Relaxed structures from a DFT study of interstitial He at the double Shockley stacking fault (6,2) on (0001) in SiC (P63mc); 4H polytype

They can include metastable forms, forms that only their symmetry keeps from distorting, and reference structures, such as a clean host or a free molecule. Many lattices were held, and may come from another functional. Learned potentials proposed many of the starting structures, and made any amorphous part.

A periodic cell with the fault and a point defect at one site (144 C, 1 He and 144 Si atoms), relaxed in r2SCAN:
289
Lattice="9.2277 -5.3276 0 0 10.6552 0 -1.538 0.8879 30.1994" pbc="T T T"
Si 7.69 -2.665 0.009
Si 3.076 -0.002 0.009
Si 6.152 -0.002 0.009
Si 1.538 2.663 0.009
Si 4.614 2.662 0.009
Si 7.689 2.662 0.009
Si 0 5.326 0.009
Si 3.076 5.326 0.009
Si 6.151 5.326 0.009
Si 1.538 7.99 0.009
Si 4.614 7.99 0.009
Si 0 10.654 0.009
C 7.69 -2.665 1.895
C 3.076 -0.002 1.895
C 6.152 -0.001 1.895
C 1.538 2.663 1.895
C 4.614 2.663 1.895
C 7.69 2.663 1.895
C 0 5.326 1.895
C 3.076 5.326 1.895
C 6.152 5.326 1.895
C 1.538 7.99 1.895
C 4.614 7.99 1.895
C 0 10.654 1.895
Si 6.152 -1.777 2.526
Si 1.538 0.887 2.526
Si 4.614 0.887 2.526
Si 7.69 0.887 2.526
Si 0 3.55 2.526
Si 3.076 3.55 2.526
Si 6.152 3.55 2.526
Si 1.538 6.214 2.526
Si 4.614 6.214 2.526
Si 7.69 6.214 2.526
Si 0 8.878 2.526
Si 3.076 8.878 2.526
C 7.69 -4.441 4.418
C 3.076 -1.777 4.418
C 6.152 -1.777 4.418
C 1.538 0.887 4.418
C 4.614 0.887 4.418
C 7.69 0.887 4.418
C 0 3.551 4.418
C 3.076 3.551 4.418
C 6.152 3.551 4.418
C 1.538 6.215 4.418
C 4.614 6.215 4.418
C 0 8.879 4.418
Si 4.614 -2.665 5.043
Si 7.69 -2.665 5.042
Si 0 -0.001 5.043
Si 3.076 -0.001 5.042
Si 6.152 -0.001 5.042
Si 1.538 2.663 5.042
Si 4.614 2.663 5.042
Si 7.69 2.663 5.043
Si 0 5.327 5.042
Si 3.076 5.327 5.043
Si 6.152 5.327 5.042
Si 1.538 7.99 5.042
C 4.614 -2.664 6.929
C 7.69 -2.664 6.928
C 0 0 6.929
C 3.076 0 6.928
C 6.152 0 6.928
C 1.538 2.664 6.928
C 4.614 2.664 6.928
C 7.69 2.664 6.929
C 0 5.328 6.928
C 3.076 5.328 6.929
C 6.152 5.328 6.928
C 1.538 7.991 6.928
Si 6.152 -3.552 7.56
Si 1.538 -0.888 7.56
Si 4.614 -0.888 7.56
Si 7.69 -0.888 7.56
Si 0 1.776 7.559
Si 3.076 1.776 7.56
Si 6.152 1.776 7.56
Si 1.538 4.44 7.56
Si 4.614 4.44 7.56
Si 7.69 4.44 7.56
Si 0 7.104 7.56
Si 3.076 7.104 7.56
C 6.152 -3.551 9.452
C 1.538 -0.887 9.452
C 4.614 -0.887 9.452
C 7.69 -0.887 9.452
C 0 1.777 9.451
C 3.076 1.776 9.452
C 6.152 1.777 9.452
C 1.538 4.44 9.451
C 4.614 4.44 9.452
C 7.69 4.441 9.452
C 0 7.104 9.452
C 3.076 7.104 9.452
Si 4.614 -2.663 10.076
Si 7.69 -2.663 10.076
Si 0 0.001 10.076
Si 3.076 0 10.076
Si 6.152 0.001 10.076
Si 1.538 2.664 10.076
Si 4.614 2.664 10.076
Si 7.69 2.665 10.076
Si 0 5.328 10.076
Si 3.076 5.328 10.076
Si 6.152 5.328 10.076
Si 1.538 7.992 10.076
C 4.615 -2.663 11.962
C 7.691 -2.663 11.962
C 0.001 0.001 11.962
C 3.077 0.001 11.963
C 6.153 0.001 11.962
C 1.538 2.664 11.962
C 4.614 2.664 11.962
C 7.69 2.665 11.962
C 0.001 5.328 11.963
C 3.076 5.328 11.962
C 6.152 5.328 11.963
C 1.539 7.992 11.962
Si 7.691 -4.439 12.589
Si 3.077 -1.775 12.589
Si 6.153 -1.775 12.589
Si 1.539 0.888 12.589
Si 4.615 0.888 12.589
Si 7.691 0.889 12.589
Si 0.001 3.552 12.589
Si 3.076 3.552 12.589
Si 6.152 3.552 12.589
Si 1.539 6.217 12.589
Si 4.614 6.216 12.589
Si 0.001 8.88 12.589
C 7.691 -4.439 14.476
C 3.078 -1.776 14.476
C 6.154 -1.775 14.475
C 1.539 0.888 14.476
C 4.616 0.888 14.476
C 7.691 0.89 14.476
C 0.001 3.552 14.476
C 3.076 3.552 14.475
C 6.152 3.552 14.476
C 1.539 6.217 14.476
C 4.614 6.216 14.476
C 0.001 8.881 14.475
Si 6.153 -3.552 15.101
Si 1.54 -0.887 15.101
Si 4.617 -0.888 15.101
Si 7.692 -0.886 15.102
Si 0.001 1.776 15.104
Si 3.077 1.775 15.101
Si 6.153 1.777 15.103
Si 1.538 4.441 15.102
Si 4.613 4.439 15.101
Si 7.69 4.44 15.102
Si 0.002 7.106 15.101
Si 3.077 7.104 15.103
C 1.542 -0.888 16.988
C 4.619 -0.89 16.988
C 7.692 -0.885 16.988
C 0.001 1.776 16.991
C 3.079 1.774 16.988
C 6.153 1.776 16.991
C 1.538 4.442 16.988
C 4.61 4.437 16.988
C 7.688 4.44 16.988
C 0.001 7.109 16.988
C 3.077 7.104 16.991
C 6.152 7.101 16.988
Si 4.616 -2.666 17.617
Si 7.688 -2.662 17.615
Si 3.083 -0.003 17.609
Si 6.155 0 17.618
Si 1.542 2.665 17.615
Si 4.614 2.662 17.617
Si 7.69 2.666 17.617
Si 0.001 5.335 17.609
Si 3.075 5.328 17.618
Si 6.147 5.324 17.609
Si 1.541 7.994 17.617
Si 0.001 10.652 17.616
C 7.679 -2.657 19.496
C 3.1 -0.014 19.497
C 6.156 0.001 19.506
C 1.551 2.67 19.496
C 4.614 2.66 19.506
C 7.687 2.665 19.506
C 3.073 5.329 19.506
C 6.129 5.314 19.497
C 0.001 5.355 19.497
C 1.542 7.994 19.506
C 4.615 7.987 19.506
C 0.001 10.641 19.496
Si 6.151 -1.775 20.132
Si 1.585 0.861 20.115
Si 4.624 0.887 20.135
Si 7.686 0.895 20.135
Si 6.147 3.544 20.134
Si 0.001 3.605 20.115
Si 3.078 3.552 20.132
Si 1.543 6.224 20.135
Si 4.605 6.215 20.134
Si 7.644 6.189 20.115
Si 0.001 8.877 20.132
Si 3.082 8.872 20.135
He 0.002 1.776 20.765
C 3.079 -1.779 22.022
C 6.153 -1.777 22.022
C 1.551 0.88 22.033
C 4.617 0.886 22.022
C 7.689 0.891 22.022
C 6.149 3.549 22.021
C 0 3.566 22.033
C 3.074 3.55 22.023
C 1.538 6.219 22.022
C 4.611 6.213 22.021
C 7.677 6.208 22.032
C 0 8.881 22.023
Si 1.542 -0.89 22.657
Si 4.616 -0.89 22.653
Si 7.69 -0.884 22.657
Si 0 1.775 22.712
Si 3.079 1.772 22.657
Si 6.152 1.775 22.654
Si 1.537 4.444 22.657
Si 4.611 4.437 22.653
Si 7.686 4.438 22.657
Si 0 7.106 22.653
Si 3.076 7.103 22.654
Si 6.148 7.1 22.657
C 4.613 -0.889 24.547
C 6.151 1.775 24.547
C 4.614 4.439 24.547
C -0.001 7.103 24.547
C 3.075 7.103 24.547
C 7.687 -0.888 24.551
C -0.001 1.775 24.576
C 3.076 1.776 24.551
C 1.538 4.44 24.551
C 7.689 4.438 24.551
C 6.149 7.103 24.551
C 1.537 9.765 24.551
Si 6.15 -1.776 25.174
Si 1.543 0.884 25.181
Si 4.614 0.887 25.173
Si 7.689 0.888 25.173
Si -0.001 3.558 25.181
Si 3.076 3.552 25.174
Si 6.151 3.55 25.173
Si 1.537 6.216 25.173
Si 4.612 6.214 25.173
Si 7.683 6.212 25.181
Si -0.001 8.878 25.174
Si 3.076 8.878 25.173
C 6.151 -1.777 27.061
C 1.539 0.886 27.064
C 4.614 0.886 27.06
C 7.689 0.888 27.06
C -0.001 3.553 27.064
C 3.075 3.551 27.061
C 6.151 3.55 27.06
C 1.537 6.215 27.06
C 4.613 6.214 27.06
C 7.687 6.213 27.064
C -0.001 8.878 27.061
C 3.076 8.878 27.06
Si 7.689 -2.665 27.693
Si 3.077 -0.002 27.693
Si 6.152 -0.001 27.692
Si 1.538 2.663 27.693
Si 4.613 2.662 27.692
Si 7.689 2.663 27.692
Si -0.001 5.328 27.693
Si 3.075 5.327 27.692
Si 6.15 5.325 27.693
Si 1.538 7.99 27.692
Si 4.613 7.99 27.692
Si -0.001 10.653 27.693
C 7.689 -2.665 29.585
C 3.077 -0.002 29.584
C 6.152 -0.001 29.584
C 1.538 2.662 29.584
C 4.613 2.662 29.584
C 7.689 2.663 29.584
C 0 5.327 29.584
C 3.075 5.326 29.584
C 6.151 5.326 29.585
C 1.538 7.99 29.584
C 4.614 7.99 29.584
C 0 10.654 29.585

A periodic cell with the fault and a point defect at one site (144 C, 1 He and 144 Si atoms), relaxed in r2SCAN:
289
Lattice="9.2277 -5.3276 0 0 10.6552 0 -1.538 0.8879 30.1994" pbc="T T T"
Si 7.681 -2.658 0.015
Si 3.087 -0.006 0.012
Si 6.153 0.002 0.007
Si 1.539 2.676 0.013
Si 4.625 2.67 0.015
Si 7.692 2.663 0.007
Si -0.001 5.328 0.007
Si 3.078 5.328 0.007
Si 6.152 5.329 0.007
Si 9.218 5.322 0.012
Si 1.539 7.98 0.015
Si 4.613 7.991 0.007
C 4.614 -2.663 1.894
C 7.686 -2.661 1.9
C 0 0 1.896
C 3.078 0 1.896
C 6.152 0.001 1.894
C 1.539 2.665 1.896
C 4.619 2.667 1.9
C 7.692 2.664 1.894
C 0 5.327 1.894
C 3.077 5.327 1.894
C 6.153 5.329 1.894
C 1.539 7.987 1.9
Si 7.689 -4.438 2.528
Si 6.15 -1.774 2.529
Si 1.539 0.888 2.525
Si 4.616 0.89 2.528
Si 7.691 0.888 2.526
Si -0.001 3.553 2.528
Si 3.079 3.553 2.528
Si 6.155 3.554 2.529
Si 1.539 6.213 2.529
Si 4.615 6.216 2.526
Si 0.001 8.878 2.528
Si 3.076 8.878 2.528
C 7.69 -4.439 4.42
C 3.076 -1.776 4.42
C 6.151 -1.774 4.421
C 1.538 0.888 4.418
C 4.615 0.889 4.42
C 7.69 0.889 4.419
C 0 3.552 4.42
C 3.077 3.552 4.42
C 6.154 3.553 4.421
C 1.538 6.214 4.421
C 4.614 6.216 4.419
C 0.001 8.88 4.42
Si 4.614 -2.663 5.045
Si 7.689 -2.663 5.044
Si 0 0.001 5.044
Si 3.076 0.001 5.044
Si 6.152 0.001 5.045
Si 1.538 2.664 5.044
Si 4.615 2.665 5.044
Si 7.691 2.664 5.045
Si 0 5.328 5.045
Si 3.077 5.328 5.045
Si 6.152 5.329 5.045
Si 1.538 7.991 5.044
C 4.613 -2.663 6.931
C 7.689 -2.663 6.93
C 0 0.001 6.93
C 3.076 0.001 6.93
C 6.151 0.001 6.931
C 1.538 2.665 6.93
C 4.614 2.665 6.93
C 7.69 2.665 6.931
C -0.001 5.329 6.931
C 3.076 5.329 6.931
C 6.152 5.329 6.931
C 1.538 7.992 6.93
Si 6.151 -3.551 7.562
Si 1.538 -0.887 7.562
Si 4.613 -0.887 7.562
Si 7.689 -0.887 7.562
Si 0 1.777 7.562
Si 3.076 1.777 7.561
Si 6.152 1.777 7.562
Si 1.538 4.441 7.562
Si 4.614 4.441 7.562
Si 7.69 4.441 7.562
Si 0 7.104 7.562
Si 3.076 7.105 7.562
C 6.151 -3.55 9.454
C 1.537 -0.887 9.454
C 4.613 -0.887 9.454
C 7.689 -0.887 9.454
C -0.001 1.777 9.454
C 3.075 1.777 9.454
C 6.151 1.777 9.454
C 1.537 4.441 9.454
C 4.613 4.441 9.454
C 7.689 4.441 9.454
C -0.001 7.105 9.454
C 3.075 7.105 9.454
Si 4.613 -2.663 10.079
Si 7.689 -2.663 10.079
Si 0 0.001 10.079
Si 3.075 0.001 10.079
Si 6.151 0.001 10.079
Si 1.538 2.665 10.078
Si 4.613 2.665 10.079
Si 7.689 2.665 10.079
Si 0 5.329 10.079
Si 3.076 5.329 10.079
Si 6.151 5.329 10.079
Si 1.538 7.993 10.079
C 4.614 -2.663 11.965
C 7.69 -2.663 11.965
C 0 0.001 11.965
C 3.076 0.001 11.965
C 6.152 0.001 11.965
C 1.538 2.665 11.965
C 4.614 2.664 11.965
C 7.69 2.665 11.965
C 0 5.328 11.965
C 3.076 5.328 11.965
C 6.152 5.328 11.965
C 1.538 7.992 11.965
Si 7.69 -4.439 12.592
Si 3.076 -1.775 12.592
Si 6.152 -1.775 12.592
Si 1.538 0.889 12.592
Si 4.614 0.889 12.592
Si 7.69 0.889 12.592
Si 0 3.553 12.592
Si 3.076 3.552 12.592
Si 6.152 3.552 12.592
Si 1.538 6.216 12.592
Si 4.614 6.216 12.592
Si 0 8.88 12.592
C 7.691 -4.439 14.479
C 3.077 -1.775 14.479
C 6.153 -1.775 14.479
C 1.539 0.888 14.479
C 4.615 0.888 14.479
C 7.69 0.888 14.479
C 0.001 3.552 14.479
C 3.077 3.552 14.479
C 6.153 3.552 14.479
C 1.539 6.216 14.479
C 4.615 6.216 14.479
C 0.001 8.88 14.479
Si 6.153 -3.551 15.105
Si 1.539 -0.888 15.105
Si 4.615 -0.888 15.105
Si 7.691 -0.888 15.105
Si 0.001 1.776 15.105
Si 3.077 1.776 15.105
Si 6.153 1.776 15.105
Si 1.539 4.44 15.105
Si 4.615 4.44 15.105
Si 7.69 4.44 15.105
Si 0.001 7.104 15.105
Si 3.077 7.104 15.105
C 6.153 -3.552 16.992
C 1.539 -0.888 16.992
C 4.615 -0.888 16.992
C 7.691 -0.888 16.992
C 0.001 1.776 16.993
C 3.077 1.776 16.992
C 6.153 1.776 16.992
C 1.539 4.44 16.992
C 4.615 4.44 16.992
C 7.691 4.44 16.992
C 0.001 7.104 16.992
C 3.077 7.104 16.992
Si 4.615 -2.664 17.618
Si 7.691 -2.664 17.619
Si 0.001 0 17.619
Si 3.077 0 17.619
Si 6.153 0 17.618
Si 1.539 2.664 17.619
Si 4.615 2.664 17.618
Si 7.691 2.664 17.619
Si 0.001 5.328 17.619
Si 3.077 5.328 17.618
Si 6.153 5.328 17.619
Si 1.539 7.991 17.618
C 4.615 -2.664 19.505
C 7.691 -2.664 19.506
C 0.001 0 19.506
C 3.077 0 19.506
C 6.153 0 19.505
C 1.539 2.664 19.506
C 4.615 2.664 19.505
C 7.691 2.664 19.506
C 0.001 5.328 19.506
C 3.077 5.328 19.505
C 6.153 5.328 19.506
C 1.539 7.991 19.505
Si 7.691 -4.439 20.132
Si 3.077 -1.776 20.131
Si 6.153 -1.776 20.132
Si 1.539 0.888 20.133
Si 4.615 0.888 20.131
Si 7.691 0.888 20.131
Si 0.001 3.552 20.132
Si 3.077 3.552 20.132
Si 6.153 3.552 20.131
Si 1.539 6.216 20.131
Si 4.615 6.216 20.131
Si 0.001 8.879 20.132
C 7.691 -4.439 22.019
C 3.076 -1.776 22.018
C 6.152 -1.775 22.018
C 1.539 0.888 22.019
C 4.615 0.889 22.018
C 7.69 0.888 22.018
C 0.001 3.552 22.019
C 3.078 3.552 22.018
C 6.153 3.552 22.018
C 1.539 6.215 22.018
C 4.615 6.216 22.018
C 0.001 8.879 22.018
Si 6.152 -3.551 22.649
Si 1.539 -0.888 22.649
Si 4.613 -0.887 22.648
Si 7.69 -0.888 22.649
Si 3.077 1.777 22.649
Si 6.153 1.776 22.649
Si 1.539 4.44 22.649
Si 4.616 4.441 22.648
Si 7.691 4.44 22.649
Si 0.001 7.102 22.648
Si 3.077 7.104 22.649
Si 0.001 1.776 22.652
C 6.151 -3.55 24.541
C 4.61 -0.885 24.54
C 7.688 -0.888 24.541
C 0 1.776 24.545
C 3.077 1.778 24.541
C 6.152 1.776 24.542
C 1.54 4.44 24.541
C 4.618 4.442 24.54
C 7.691 4.439 24.541
C 0 7.1 24.54
C 3.076 7.104 24.542
C 1.537 9.766 24.541
Si 3.075 -1.776 25.167
Si 6.147 -1.772 25.16
Si 1.54 0.887 25.169
Si 4.614 0.89 25.167
Si 7.689 0.887 25.167
Si 0 3.554 25.169
Si 3.081 3.555 25.16
Si 6.154 3.552 25.167
Si 1.539 6.215 25.167
Si 4.615 6.217 25.167
Si 7.688 6.215 25.169
Si 0 8.874 25.16
C 6.133 -1.764 27.045
C 3.096 3.563 27.045
C 0.001 8.858 27.045
C 1.544 0.885 27.052
C 4.614 0.892 27.055
C 7.688 0.886 27.055
C 0 3.559 27.053
C 6.156 3.551 27.055
C 1.541 6.214 27.055
C 4.615 6.219 27.055
C 7.684 6.213 27.052
C 3.073 8.879 27.054
Si 7.652 -2.641 27.671
Si 3.077 0 27.685
Si 6.148 0.006 27.688
Si 1.577 2.686 27.671
Si 4.621 2.666 27.688
Si 7.688 2.658 27.688
Si 0 5.329 27.686
Si 3.081 5.333 27.688
Si 6.151 5.327 27.685
Si 1.541 7.985 27.688
Si 4.608 7.993 27.688
Si 0.001 10.611 27.671
He 0.001 1.776 28.524
C 4.611 -2.663 29.581
C 7.665 -2.649 29.588
C 3.082 -0.003 29.58
C 6.15 0.003 29.581
C 1.564 2.679 29.588
C 4.618 2.665 29.581
C 7.69 2.661 29.581
C 0.001 5.334 29.58
C 3.079 5.33 29.581
C 6.148 5.325 29.58
C 1.54 7.989 29.581
C 0.001 10.626 29.588

A periodic cell with the fault and a point defect at one site (144 C, 1 He and 144 Si atoms), relaxed in r2SCAN:
289
Lattice="9.2277 -5.3276 0 0 10.6552 0 -1.538 0.8879 30.1994" pbc="T T T"
Si 4.615 -2.664 0.006
Si 7.691 -2.664 0.007
Si 0.001 -0.001 0.007
Si 3.077 -0.001 0.006
Si 6.153 -0.001 0.007
Si 1.539 2.663 0.006
Si 4.615 2.663 0.007
Si 7.691 2.663 0.007
Si 0.001 5.327 0.007
Si 3.077 5.327 0.007
Si 6.153 5.327 0.007
Si 1.539 7.991 0.007
C 4.615 -2.665 1.892
C 7.691 -2.665 1.892
C 0.002 -0.001 1.892
C 3.078 -0.001 1.892
C 6.153 -0.001 1.892
C 1.54 2.663 1.892
C 4.615 2.663 1.892
C 7.691 2.663 1.892
C 0.002 5.327 1.892
C 3.077 5.327 1.892
C 6.153 5.327 1.892
C 1.539 7.991 1.892
Si 7.691 -4.441 2.523
Si 3.078 -1.777 2.523
Si 6.153 -1.777 2.523
Si 1.54 0.887 2.523
Si 4.615 0.887 2.523
Si 7.691 0.887 2.523
Si 0.002 3.551 2.523
Si 3.077 3.551 2.523
Si 6.153 3.551 2.523
Si 1.54 6.215 2.523
Si 4.615 6.215 2.523
Si 0.002 8.878 2.523
C 7.692 -4.44 4.415
C 3.078 -1.777 4.415
C 6.154 -1.777 4.415
C 1.54 0.887 4.415
C 4.616 0.887 4.415
C 7.692 0.887 4.415
C 0.002 3.551 4.415
C 3.078 3.551 4.415
C 6.154 3.551 4.415
C 1.54 6.215 4.415
C 4.616 6.215 4.415
C 0.002 8.879 4.415
Si 4.616 -2.665 5.039
Si 7.692 -2.664 5.039
Si 0.002 -0.001 5.039
Si 3.078 -0.001 5.039
Si 6.154 -0.001 5.039
Si 1.54 2.663 5.039
Si 4.616 2.663 5.039
Si 7.692 2.663 5.039
Si 0.002 5.327 5.039
Si 3.078 5.327 5.039
Si 6.154 5.327 5.039
Si 1.54 7.991 5.039
C 4.616 -2.664 6.924
C 7.691 -2.664 6.925
C 0.001 0 6.925
C 3.078 -0.001 6.925
C 6.154 0 6.924
C 1.54 2.664 6.925
C 4.616 2.664 6.925
C 7.691 2.663 6.924
C 0.002 5.328 6.924
C 3.078 5.328 6.924
C 6.153 5.327 6.924
C 1.54 7.991 6.925
Si 6.154 -3.552 7.556
Si 1.539 -0.888 7.556
Si 4.616 -0.889 7.555
Si 7.692 -0.888 7.556
Si 0.001 1.776 7.556
Si 3.078 1.776 7.555
Si 6.153 1.775 7.556
Si 1.54 4.441 7.555
Si 4.615 4.439 7.556
Si 7.69 4.439 7.555
Si 0.001 7.104 7.556
Si 3.078 7.104 7.556
C 6.153 -3.552 9.448
C 1.539 -0.888 9.447
C 4.617 -0.889 9.446
C 7.692 -0.888 9.448
C 0.001 1.776 9.447
C 3.077 1.776 9.447
C 6.152 1.775 9.448
C 1.539 4.442 9.446
C 4.614 4.44 9.448
C 7.689 4.439 9.446
C 0.001 7.104 9.448
C 3.077 7.105 9.448
Si 4.616 -2.664 10.072
Si 7.691 -2.664 10.073
Si 3.079 -0.001 10.069
Si 6.154 -0.001 10.072
Si 1.539 2.667 10.069
Si 4.615 2.664 10.073
Si 7.69 2.664 10.072
Si 0.001 5.329 10.072
Si 3.077 5.329 10.072
Si 6.152 5.327 10.072
Si 1.539 7.992 10.073
Si -0.001 10.654 10.069
C 4.617 -2.664 11.959
C 7.691 -2.664 11.96
C 3.081 -0.002 11.952
C 6.155 -0.001 11.959
C 1.539 2.669 11.952
C 4.615 2.664 11.96
C 7.689 2.663 11.959
C 0.001 5.33 11.959
C 3.077 5.33 11.959
C 6.151 5.327 11.959
C 1.539 7.992 11.96
C -0.003 10.653 11.952
Si 3.08 -1.777 12.583
Si 6.154 -1.776 12.588
Si 1.539 0.888 12.564
Si 4.617 0.887 12.584
Si 7.691 0.888 12.588
Si 0.001 3.555 12.584
Si 3.077 3.555 12.584
Si 6.152 3.552 12.588
Si 1.539 6.216 12.588
Si 4.615 6.216 12.588
Si 7.689 6.214 12.584
Si -0.001 8.878 12.584
C 1.54 0.888 14.427
C 6.153 -1.776 14.477
C 4.625 0.887 14.472
C 7.691 0.888 14.477
C -0.002 3.561 14.472
C 3.081 3.561 14.472
C 6.154 3.552 14.477
C 1.539 6.215 14.477
C 4.615 6.216 14.477
C 7.681 6.215 14.472
C -0.005 8.871 14.472
C 3.083 8.872 14.472
Si 6.149 -3.55 15.106
Si 4.616 -0.888 15.105
Si 7.688 -0.884 15.106
Si -0.021 1.789 15.086
Si 3.1 1.789 15.086
Si 6.158 1.777 15.106
Si 1.54 4.44 15.105
Si 4.619 4.443 15.106
Si 7.691 4.44 15.105
Si 0 7.099 15.106
Si 3.079 7.099 15.106
Si 1.539 9.741 15.086
He 1.539 0.888 16.361
C 4.624 -0.893 16.995
C 7.687 -0.883 16.995
C -0.039 1.799 17.012
C 3.118 1.799 17.012
C 6.16 1.777 16.995
C 1.54 4.449 16.995
C 4.62 4.445 16.995
C 7.683 4.435 16.995
C -0.001 7.097 16.995
C 3.08 7.097 16.995
C 6.146 7.105 16.995
C 1.54 9.721 17.012
Si 7.671 -2.652 17.631
Si 3.099 -0.012 17.641
Si 6.155 0.004 17.623
Si 1.54 2.689 17.641
Si 4.635 2.675 17.631
Si 7.694 2.66 17.623
Si -0.003 5.327 17.623
Si 3.082 5.327 17.623
Si 6.151 5.332 17.623
Si 1.54 7.968 17.631
Si 4.613 7.988 17.623
Si -0.02 10.643 17.641
C 4.614 -2.664 19.512
C 7.684 -2.66 19.518
C 3.081 -0.002 19.522
C 6.152 0.001 19.512
C 1.539 2.668 19.522
C 4.622 2.667 19.519
C 7.692 2.664 19.512
C 0 5.326 19.512
C 3.078 5.326 19.512
C 6.154 5.329 19.512
C 1.539 7.984 19.519
C -0.003 10.653 19.522
Si 7.688 -4.437 20.143
Si 6.149 -1.774 20.142
Si 1.539 0.888 20.14
Si 4.618 0.891 20.143
Si 7.691 0.888 20.139
Si -0.003 3.553 20.143
Si 3.081 3.553 20.143
Si 6.157 3.554 20.142
Si 1.539 6.211 20.142
Si 4.615 6.216 20.139
Si 0.002 8.875 20.143
Si 3.076 8.875 20.143
C 7.689 -4.439 22.029
C 6.15 -1.774 22.028
C 1.539 0.888 22.027
C 4.615 0.889 22.028
C 7.69 0.888 22.026
C -0.001 3.552 22.028
C 3.078 3.552 22.028
C 6.154 3.553 22.028
C 1.538 6.213 22.028
C 4.614 6.216 22.026
C 0.001 8.878 22.028
C 3.076 8.878 22.028
Si 6.151 -3.551 22.658
Si 1.538 -0.888 22.658
Si 4.613 -0.887 22.659
Si 7.689 -0.887 22.658
Si 0 1.776 22.658
Si 3.077 1.776 22.658
Si 6.153 1.777 22.658
Si 1.538 4.439 22.659
Si 4.616 4.44 22.658
Si 7.691 4.44 22.659
Si 0.001 7.102 22.658
Si 3.076 7.102 22.658
C 1.538 -0.888 24.55
C 7.689 -0.887 24.55
C 0 1.776 24.55
C 3.076 1.776 24.55
C 6.152 1.776 24.55
C 4.614 4.44 24.55
C 6.151 -3.551 24.55
C 4.613 -0.887 24.55
C 1.538 4.439 24.55
C 7.69 4.44 24.55
C 0 7.103 24.55
C 3.076 7.103 24.55
Si 7.689 -4.439 25.174
Si 3.075 -1.776 25.174
Si 6.151 -1.775 25.174
Si 1.538 0.888 25.174
Si 4.614 0.888 25.174
Si 7.689 0.888 25.174
Si 0 3.552 25.174
Si 3.076 3.552 25.174
Si 6.152 3.552 25.174
Si 1.538 6.215 25.174
Si 4.614 6.216 25.174
Si 0 8.879 25.174
C 7.69 -4.44 27.059
C 3.076 -1.776 27.059
C 6.152 -1.776 27.059
C 1.538 0.888 27.059
C 4.614 0.888 27.059
C 7.69 0.888 27.059
C 0 3.552 27.059
C 3.076 3.552 27.059
C 6.152 3.552 27.059
C 1.538 6.215 27.059
C 4.614 6.215 27.059
C 0 8.879 27.059
Si 4.614 -2.664 27.69
Si 7.69 -2.664 27.69
Si 0 0 27.69
Si 3.076 0 27.69
Si 6.152 0 27.691
Si 1.538 2.664 27.69
Si 4.614 2.664 27.691
Si 7.69 2.664 27.69
Si 0 5.327 27.69
Si 3.076 5.327 27.691
Si 6.152 5.328 27.69
Si 1.538 7.991 27.69
C 4.615 -2.664 29.582
C 7.691 -2.664 29.582
C 0.001 0 29.582
C 3.077 0 29.582
C 6.153 0 29.582
C 1.539 2.663 29.582
C 4.615 2.663 29.582
C 7.691 2.663 29.582
C 0.001 5.327 29.582
C 3.077 5.327 29.582
C 6.153 5.327 29.582
C 1.539 7.991 29.582
